Relaxed structures: amorphous In20Ge8Te72

A learned potential made each cell by melting and quenching, and DFT then relaxed it at 0 K.

A cell of the glass, with its volume free (8 Ge, 20 In and 72 Te atoms), relaxed in r2SCAN+rVV10:
100
Lattice="15.2819 0 0 0 15.2819 0 0 0 15.2819" pbc="T T T"
Te 13.18 11.783 0.331
Te 5.412 1.903 0.567
In 7.104 4.251 0.649
Te 9.683 3.162 0.724
Ge 8.253 11.689 0.811
Te 4.272 7.462 1.146
Te 5.896 12.752 1.315
Te 8.284 9.201 1.596
Te 9.674 0.038 1.776
In 6.966 0.255 2.379
Ge 13.743 7.871 2.493
Te 12.738 5.431 2.654
Te 5.782 5.736 2.689
Te 9.776 12.673 2.668
Te 1.169 11.332 2.813
Te 13.597 15.141 2.796
Te 1.066 3.592 3.162
In 13.862 12.248 3.31
Te 3.164 15.058 3.336
Te 12.039 9.74 3.353
In 9.685 3.631 3.484
Te 10.202 6.4 3.734
In 0.676 0.86 3.915
Te 0.557 7.499 3.957
Te 7.32 2.444 4.511
Ge 14.585 5.261 4.73
Te 7.58 7.703 4.716
Te 3.761 10.628 4.706
Te 11.916 2.546 4.815
Te 6.685 13.89 4.825
Ge 1.891 12.613 5.202
In 2.686 4.147 5.464
Te 3.697 6.792 5.63
In 4.344 15.188 5.839
Te 10.747 14.654 5.925
Ge 8.25 0.363 5.98
In 11.811 8.905 6.052
Te 13.726 12.849 6.193
Te 9.73 11.962 6.323
Te 6.373 5.843 6.38
Te 1.439 10.079 6.386
Te 15.092 1.104 6.592
Te 12.905 6.306 6.756
Te 5.68 10.535 6.809
Te 4.721 2.632 6.873
Ge 11.402 4.081 6.854
Te 9.103 8.896 6.883
Te 0.454 4.087 7.283
Te 8.876 4.484 7.408
Te 13.639 10.521 7.648
Te 3.529 13.626 7.97
Te 0.573 6.791 8.388
In 3.505 9.795 8.371
In 1.744 0.373 8.485
Te 7.698 0.538 8.502
In 10.514 0.525 8.646
Te 3.355 6.834 8.713
Te 12.142 2.819 8.997
In 10.196 11.601 9.056
Te 3.189 2.736 9.25
In 9.279 6.087 9.745
Te 11.792 7.368 9.787
Te 7.005 7.788 9.878
Te 7.511 11.747 10.199
Te 11.488 13.802 10.365
Te 3.446 11.167 10.733
Te 0.203 15.157 10.82
Te 11.127 9.741 11.009
Te 6.565 3.477 11.07
Te 14.776 9.097 11.502
Te 14.696 11.835 11.501
Te 15.01 2.668 11.611
Te 3.042 6.465 11.706
Te 9.189 4.118 11.778
In 5.848 6.155 11.856
Ge 8.183 9.646 11.883
In 8.981 13.493 11.874
Te 4.981 14.129 12.083
In 2.219 9.152 12.174
In 2.439 0.022 12.535
Te 12.545 1.911 12.592
Te 3.216 2.744 12.618
Te 14.398 5.516 12.673
Te 8.866 0.62 13.128
In 6.137 1.252 13.136
Te 5.661 9.93 13.23
Te 11.986 4.879 13.832
Te 9.637 11.507 13.851
Te 7.667 6.415 14.058
In 0.283 12.085 14.152
In 4.185 12.342 14.355
Te 11.999 14.003 14.487
Te 11.503 7.618 14.627
Te 2.217 10.081 14.837
Te 0.795 5.638 14.904
Te 2.026 3.196 15.142
Te 1.915 14.223 15.073
Te 13.477 0.978 15.173
Ge 6.387 8.434 15.236
Te 14.063 8.435 15.198

A cell of the glass, with its volume free (8 Ge, 20 In and 72 Te atoms), relaxed in r2SCAN+rVV10:
100
Lattice="15.2746 0 0 0 15.2746 0 0 0 15.2746" pbc="T T T"
Te 5.917 13.908 0.296
Te 7.773 8.049 0.444
Te 2.772 11.362 0.351
Ge 5.502 11.291 0.535
In 3.05 14.17 0.684
Te 3.056 3.441 0.843
In 10.093 3.085 0.891
In 3.005 6.338 0.947
Te 11.298 11.325 0.949
Te 11.745 7.544 1.326
Te 12.405 4.819 1.407
Te 14.722 13.804 1.588
Te 11.425 0.787 2.004
Te 0.562 7.132 2.113
Te 7.715 3.689 2.222
Te 7.313 10.154 2.168
Te 14.991 2.606 2.276
Te 5.033 6.904 2.775
Te 8.763 14.476 2.849
Ge 0.195 0.262 3.369
Te 6.139 13.396 3.549
Te 3.747 2.717 3.633
Te 9.033 6.391 3.565
Te 14.881 11.698 3.557
Te 2.794 14.636 3.553
In 15.237 4.841 4.016
In 8.389 1.742 4.091
Te 3.801 10.364 4.14
In 11.315 4.889 4.163
Te 9.832 8.973 4.308
In 1.854 8.258 4.391
Te 11.227 2.05 4.542
Ge 4.361 5.132 4.526
Ge 1.982 12.252 4.536
Te 10.728 13.303 5.108
Te 13.304 5.983 5.703
Te 14.946 9.385 5.677
Te 2.078 5.711 5.764
Te 14.508 15.164 5.766
Te 7.76 9.399 6.126
Te 6.299 5.356 6.177
Te 14.278 2.618 6.332
Te 6.27 13.577 6.346
In 8.646 12.019 6.43
Te 3.496 1.505 6.542
Te 12.436 11.538 6.573
Te 7.899 1.447 6.814
In 4.653 11.195 7.062
Te 2.173 12.735 7.146
Te 9.338 3.928 7.407
In 5.583 3.049 7.527
Te 3.527 8.586 7.822
In 1.267 2.555 8.016
Te 11.312 8.913 8.053
In 0.898 10.199 8.127
Te 11.437 0.397 8.383
Te 13.896 12.14 8.914
Te 2.235 4.971 9.069
Te 9.67 12.098 9.103
Te 10.373 6.499 9.29
Te 13.267 4.736 9.608
Te 7.709 7.359 9.848
Te 5.607 11.551 9.799
Te 7.526 13.851 9.751
Te 0.269 0.691 9.914
In 13.016 1.993 10.026
Ge 9.008 3.569 10.025
Te 14.936 8.203 9.965
Te 3.992 15.054 10.032
Te 6.291 3.095 10.235
Ge 12.784 9.951 10.245
Te 9.525 0.809 10.295
In 8.006 10.082 10.252
Te 4.103 8.086 10.495
Te 1.777 11.278 11.232
In 5.195 5.493 11.382
In 2.422 1.374 11.699
Te 2.484 4.254 11.764
Ge 14.389 11.5 12.094
In 12.712 4.776 12.324
In 1.069 8.583 12.448
Te 11.488 13.331 12.399
Te 5.204 14.49 12.535
Te 11.335 8.323 12.583
Te 8.169 11.472 12.849
In 3.811 12.109 12.922
Te 12.355 1.986 13
Te 14.164 13.972 13.023
Te 10.21 5.742 13.192
Te 9.625 2.636 13.434
Te 5.798 10.027 13.416
Te 14.82 6.049 13.742
Te 6.627 4.91 13.847
Te 3.443 7.739 13.795
Te 1.468 0.39 14.177
Te 5.06 2.721 14.3
Ge 13.209 7.977 14.45
Te 14.836 10.037 14.489
In 9.69 9.72 14.559
Te 10.466 13.631 14.94

A cell of the glass, with its volume free (8 Ge, 20 In and 72 Te atoms), relaxed in r2SCAN+rVV10:
100
Lattice="15.2961 0 0 0 15.2961 0 0 0 15.2961" pbc="T T T"
Te 11.008 0.416 0.132
In 11.663 5.277 0.213
Te 14.12 10.433 0.317
Te 4.685 14.701 0.625
In 12.912 13.306 0.696
Te 3.204 4.957 0.849
Te 4.269 9.835 0.844
Te 1.556 2.68 1.097
Te 14.376 5.706 1.086
In 11.588 9.439 1.076
Ge 8.465 2.588 1.575
Te 12.723 1.899 1.886
Te 7.212 11.305 1.917
Te 10.625 11.987 1.87
Te 6.128 5.658 2.217
Te 9.103 0.025 2.303
Te 1.762 12.202 2.307
Te 10.754 3.975 2.58
Te 8.861 6.552 2.842
Ge 14.993 3.594 2.881
In 14.664 9.906 3.032
In 3.86 13.884 3.236
Te 1.407 8.044 3.316
Te 6.691 2.845 3.621
Ge 3.42 10.239 3.625
Te 13.664 14.475 3.555
Te 12.148 8.475 3.761
Te 5.806 12.008 4.229
In 11.56 11.167 4.434
In 11.035 14.999 4.507
Te 6.965 0.254 4.668
Te 5.712 8.433 4.722
Te 1.594 3.959 4.818
Te 4.368 5.97 4.859
Te 14.208 12.04 4.986
Te 2.934 0.198 5.289
Te 8.76 5.63 5.475
Te 13.41 5.595 5.58
In 0.437 7.428 5.862
Te 9.717 12.738 5.887
Te 10.483 2.008 5.998
Te 2.557 10.958 6.352
Ge 15.079 3.861 6.691
Te 9.571 8.032 6.672
Ge 4.288 9.086 6.829
Te 14.296 1.34 6.995
Te 8.287 0.707 7.084
Te 14.38 9.485 7.228
Te 2.949 6.828 7.273
In 3.422 13.59 7.256
In 12.334 7.589 7.505
Te 6.898 4.71 8.146
Te 6.032 13.523 8.441
In 10.898 13.198 8.458
In 7.532 7.399 8.64
Te 13.633 12.991 8.73
Te 2.776 2.92 8.778
Te 11.15 4.472 8.776
Te 5.78 9.609 8.84
Te 0.593 4.642 9.021
In 12.484 2.014 9.09
In 0.955 0.867 9.245
Te 5.61 0.675 9.583
Te 1.844 13.589 9.554
Te 10.416 0.28 10.043
Te 12.983 6.477 10.014
Te 1.895 9.124 10.11
Te 11.073 9.405 10.181
Te 9.199 11.522 10.18
Te 7.382 3.625 10.713
Te 14.574 8.944 11.028
In 12.932 14.397 11.061
Te 8.825 7.624 11.153
Te 14.313 1.562 11.277
In 10.027 4.888 11.394
Te 4.089 5.668 11.538
Ge 6.717 5.927 11.843
Te 4.803 0.197 12.279
In 3.207 8.263 12.444
Te 0.603 5.043 12.626
Te 4.99 12.002 12.646
Te 5.801 9.35 12.662
Ge 9.705 12.474 12.674
Te 2.467 1.525 12.87
Te 12.289 12.453 12.984
Te 11.68 3.596 13.249
Te 0.89 13.081 13.318
Te 8.433 14.662 13.277
Te 14.714 7.458 13.411
In 3.963 3.788 13.686
Te 6.561 2.611 13.863
Te 8.726 10.619 14.117
Te 7.651 5.183 14.222
Ge 14.666 3.577 14.602
Te 10.284 7.574 14.845
In 6.798 12.877 14.848
Te 1.933 8.759 14.856
In 3.073 12.438 14.99
Te 15.086 14.885 15.032
Te 5.951 7.655 15.287

A cell of the glass, with its volume free (8 Ge, 20 In and 72 Te atoms), relaxed in r2SCAN+rVV10:
100
Lattice="15.2941 0 0 0 15.2941 0 0 0 15.2941" pbc="T T T"
Te 7.199 4.491 0.235
Te 5.505 7.782 0.165
Te 8.562 12.07 0.203
Te 11.852 4.164 0.314
Te 9.505 7.907 0.354
Te 13.731 7.371 1.024
Te 4.654 12.05 0.972
Te 11.486 13.671 1.085
In 9.264 2.866 1.533
Te 15.017 1.81 1.771
Ge 11.472 10.743 1.812
Te 1.876 9.225 1.861
Ge 2.305 1.322 2.007
Te 14.331 13.765 2.148
Te 3.717 3.499 2.167
Te 14.152 10.944 2.308
Te 7.112 0.828 2.5
Te 11.311 7.91 2.537
In 4.782 9.366 2.641
Te 11.304 1.333 3.045
In 8.295 11.66 2.965
Te 1.844 13.071 3.223
Te 7.682 8.965 3.404
Ge 9.407 14.756 3.535
Te 13.359 4.846 4.016
Te 6.07 13.205 4.147
Ge 14.977 2.738 4.231
Te 8.618 4.375 4.23
Te 4.171 6.875 4.263
Te 10.769 11.901 4.41
Te 2.437 0.341 4.465
Te 1.267 7.565 4.649
Ge 7.521 2.025 4.764
Te 2.09 3.448 4.894
In 11.143 3.333 5.012
Te 13.701 8.607 4.997
Te 4.485 11.136 5.135
Te 0.567 11.831 5.532
Te 13.942 0.797 5.685
In 6.733 9.555 5.979
Te 5.331 2.389 6.111
Te 9.158 0.318 6.169
Te 12.662 6.432 6.418
Te 5.646 7.065 6.577
In 7.238 13.612 6.814
In 10.833 10.891 7.106
In 1.524 8.296 7.356
Te 1.03 13.723 7.476
Te 11.308 3.512 7.786
Te 6.839 3.96 7.832
Te 14.454 9.826 7.798
Te 13.899 2.327 7.944
Te 8.939 7.051 7.924
Te 8.054 11.106 7.935
Te 12.161 13.292 7.889
Te 2.593 5.788 8.338
Te 11.381 8.383 8.438
Te 5.11 14.244 8.432
Te 2.039 1.607 8.476
Te 3.727 9.81 8.494
Te 8.271 2.238 9.395
In 2.199 12.067 9.422
In 1.218 3.875 9.971
Te 9.616 13.726 9.996
Ge 4.69 3.754 10.25
In 3.626 7.544 10.312
Te 14.061 5.017 10.386
In 13.45 12.942 10.382
Te 15.19 10.694 10.455
Te 11.05 0.756 10.611
In 8.178 6.941 10.644
In 5.792 12.966 10.777
In 2.219 0.595 11.08
Te 6.336 1.94 11.493
Te 14.706 0.012 11.61
Te 5.631 6.013 11.588
Te 9.979 4.946 11.703
Te 5.813 10.144 11.819
Te 8.515 9.485 11.85
Te 3.13 13.291 11.888
Te 2.728 3.147 12.306
Te 1.897 8.455 12.348
Te 7.985 13.646 12.271
In 15.076 6.47 12.526
Te 12.721 8.125 12.468
Te 11.89 11.893 12.546
Ge 11.409 0.673 13.208
In 8.188 3.332 13.175
Te 13.026 2.676 13.602
In 11.062 6.346 13.967
Ge 12.479 13.895 14.018
Te 15.037 14.312 14.311
Te 9.198 0.997 14.489
In 6.366 10.436 14.669
Te 13.56 9.751 14.772
In 2.715 7.501 14.944
Te 0.728 5.446 14.979
Te 2.341 11.14 15.119
Te 3.094 0.099 15.208
Te 5.157 2.338 15.181

A cell of the glass, with its volume free (8 Ge, 20 In and 72 Te atoms), relaxed in r2SCAN+rVV10:
100
Lattice="15.2532 0 0 0 15.2532 0 0 0 15.2532" pbc="T T T"
Te 8.478 4.471 0.269
Te 5.718 9.779 0.253
Te 0.015 6.137 0.948
Te 10.399 9.655 0.948
Te 11.055 5.627 1.107
Te 13.492 12.589 1.161
Te 9.575 13.469 1.284
In 7.965 10.843 1.613
In 0.876 11.695 1.559
Te 8.865 0.903 1.866
Ge 3.477 15.148 2.029
In 11.655 1.439 2.075
Te 13.835 3.188 2.158
Te 5.827 14.12 2.227
Te 7.154 7.003 2.31
Ge 9.723 7.516 2.278
Te 13.684 8.144 2.295
Te 3.07 2.32 3.013
Te 1.573 13.93 3.335
In 0.254 1.294 3.393
Te 3.478 6.31 3.57
Te 0.987 9.68 3.558
In 10.266 13.325 4.022
Te 7.093 2.858 4.088
Te 12.596 15.032 4.202
Te 11.807 10.953 4.337
Te 7.492 10.947 4.358
Te 3.627 10.647 4.462
Te 1.098 5.349 4.561
In 6.457 0.085 4.744
In 12.947 7.12 4.74
Te 10.068 7.416 4.901
Te 10.049 3.588 5.091
In 5.525 4.903 5.268
Ge 4.095 8.273 5.324
Te 12.866 4.354 5.515
Ge 9.644 9.993 5.546
Te 6.591 7.528 5.677
In 3.067 1.566 5.853
In 10.913 1.112 6.094
Te 8.768 14.42 6.18
Te 0.314 1.83 6.276
Te 4.306 14.425 6.328
Te 0.267 12.626 6.674
In 13.2 11.118 6.812
Te 14.142 8.431 6.914
Ge 1.94 5.428 7.045
Te 4.027 3.802 7.427
Te 2.893 7.803 7.581
In 14.746 14.941 8.021
Ge 9.304 9.862 8.127
Te 6.888 11.442 8.112
In 12.825 4.998 8.26
In 2.746 11.275 8.277
Te 11.686 7.645 8.442
Te 12.026 0.21 8.506
Te 11.255 11.62 8.817
Te 0.29 5.113 9.017
Te 6.832 6.474 8.953
Te 5.934 0.86 9.238
Te 8.276 2.421 9.32
In 6.539 9.165 9.871
In 7.173 13.636 9.944
Te 11.079 3.967 10.205
Te 0.104 9.753 10.246
Te 9.712 6.63 10.487
Te 0.644 0.127 10.618
In 12.5 9.592 10.653
Te 2.57 13.27 10.79
Te 13.026 1.89 11.029
Te 9.715 13.943 11.139
Te 4.076 9.68 11.18
Te 6.096 5.584 11.482
Te 2.874 6.626 11.468
Ge 7.488 3.369 11.637
Te 8.498 9.7 11.835
Te 1.605 4.158 11.946
Te 13.929 5.688 12.022
Te 13.72 13.357 12.076
Te 5.446 1.889 12.344
In 0.749 11.565 12.412
Te 11.674 7.405 12.483
In 0.53 7.848 12.492
Te 5.756 13.477 12.544
In 6.135 10.707 12.893
Te 11.99 11.297 13.016
Te 9.628 3.453 13.196
Te 8.263 14.483 13.425
Te 13.199 3.148 13.6
Te 14.1 9.687 14.143
Te 11.898 0.631 14.529
Te 2.578 11.325 14.592
Ge 14.001 14.344 14.605
Te 0.61 0.972 14.702
Te 3.082 15.09 14.711
Te 1.912 4.074 14.761
Te 7.252 7.188 14.788
Te 4.376 5.415 14.885
Te 5.722 2.967 14.982
Te 1.569 8.335 15.21

A cell of the glass, with its volume free (8 Ge, 20 In and 72 Te atoms), relaxed in r2SCAN+rVV10:
100
Lattice="15.1419 0 0 0 15.1419 0 0 0 15.1419" pbc="T T T"
Te 11.726 13.598 0.181
Ge 5.649 14.66 0.208
Te 1.051 1.412 0.447
Te 3.862 4.898 0.467
Ge 12.287 2.02 0.68
Te 8.033 7.102 0.697
In 13.375 6.444 0.821
Te 14.647 12.022 0.793
In 6.567 4.729 1.163
Te 4.399 12.579 1.206
Te 11.523 4.364 1.695
Te 4.601 8.232 1.789
Ge 6.934 11.703 1.868
Te 1.736 10.75 2.017
Te 10.027 10.766 1.973
Te 5.232 1.227 2.168
Te 0.742 3.507 2.287
Te 13.002 0.314 2.578
Te 2.032 7.933 2.779
In 8.626 8.536 3.087
Te 13.696 7.696 3.349
Te 12.712 10.884 3.39
Te 1.099 14.264 3.626
Te 9.028 1.562 3.734
Te 6.047 9.781 3.712
Te 6.594 3.728 3.781
Te 10.085 14.15 3.821
Te 7.608 12.74 4.425
In 5.361 14.559 4.384
In 0.421 1.703 4.468
Te 9.396 6.415 4.755
Te 12.681 2.305 4.878
Te 3.381 5.64 4.908
Te 14.873 5.593 4.901
Te 6.225 6.268 5.015
Te 3.718 2.895 5.337
Te 15.022 10.614 5.398
Te 3.012 13.455 5.449
Te 10.982 10.281 5.601
Te 3.391 8.95 6.369
In 8.677 1.651 6.523
In 0.68 7.901 6.468
Te 12.47 4.704 6.707
Te 1.436 2.578 6.911
Te 5.95 0.785 7.039
In 12.592 0.535 7.103
Ge 9.959 7.685 7.053
Ge 13.093 10.2 7.144
Te 14.534 13.654 7.237
Te 7.596 9.025 7.397
Te 10.066 14.41 7.459
Te 5.081 11.707 7.675
Te 6.35 4.738 7.913
In 4.939 7.44 8.238
Te 10.116 3.465 8.275
Te 13.641 7.935 8.327
Ge 8.806 5.792 8.403
Te 2.205 6.121 8.61
Te 6.714 13.717 8.677
Ge 14.197 4.347 8.934
Te 12.638 11.99 8.991
Te 1.029 10.534 9.417
Te 13.317 1.848 9.517
In 0.188 14.995 9.597
In 3.292 12.223 9.743
Te 2.978 15.079 9.764
Te 3.446 3.962 9.97
In 8.629 9.383 9.979
Te 9.743 0.192 10.195
Te 6.536 2.93 10.19
Te 11.353 9.727 10.459
Te 12.286 5.386 10.619
In 2.126 8.15 10.609
Te 4.888 8.498 10.885
Te 8.689 6.599 10.985
Te 7.125 11.262 11.461
Te 1.458 3.042 11.674
In 0.577 11.636 12
In 9.019 13.301 12.014
In 6.593 4.971 12.121
Te 14.991 7.37 12.129
Te 14.489 14.092 12.127
Te 11.417 3.372 12.324
Ge 2.418 14.785 12.462
Te 3.382 12.12 12.611
Te 11.404 11.939 12.937
Te 5.056 0.833 13.137
Te 4.466 6.461 13.209
Te 7.418 9.435 13.742
Te 13.999 2.429 13.869
Te 11.675 7.532 13.862
Te 14.577 9.917 13.899
In 3.053 2.704 14
Te 7.912 3.393 14.207
In 10.217 5.116 14.362
In 10.11 9.858 14.406
Te 0.672 6.196 14.511
In 2.451 9.086 14.522
Te 7.975 13.58 14.75
Te 10.158 0.788 14.862
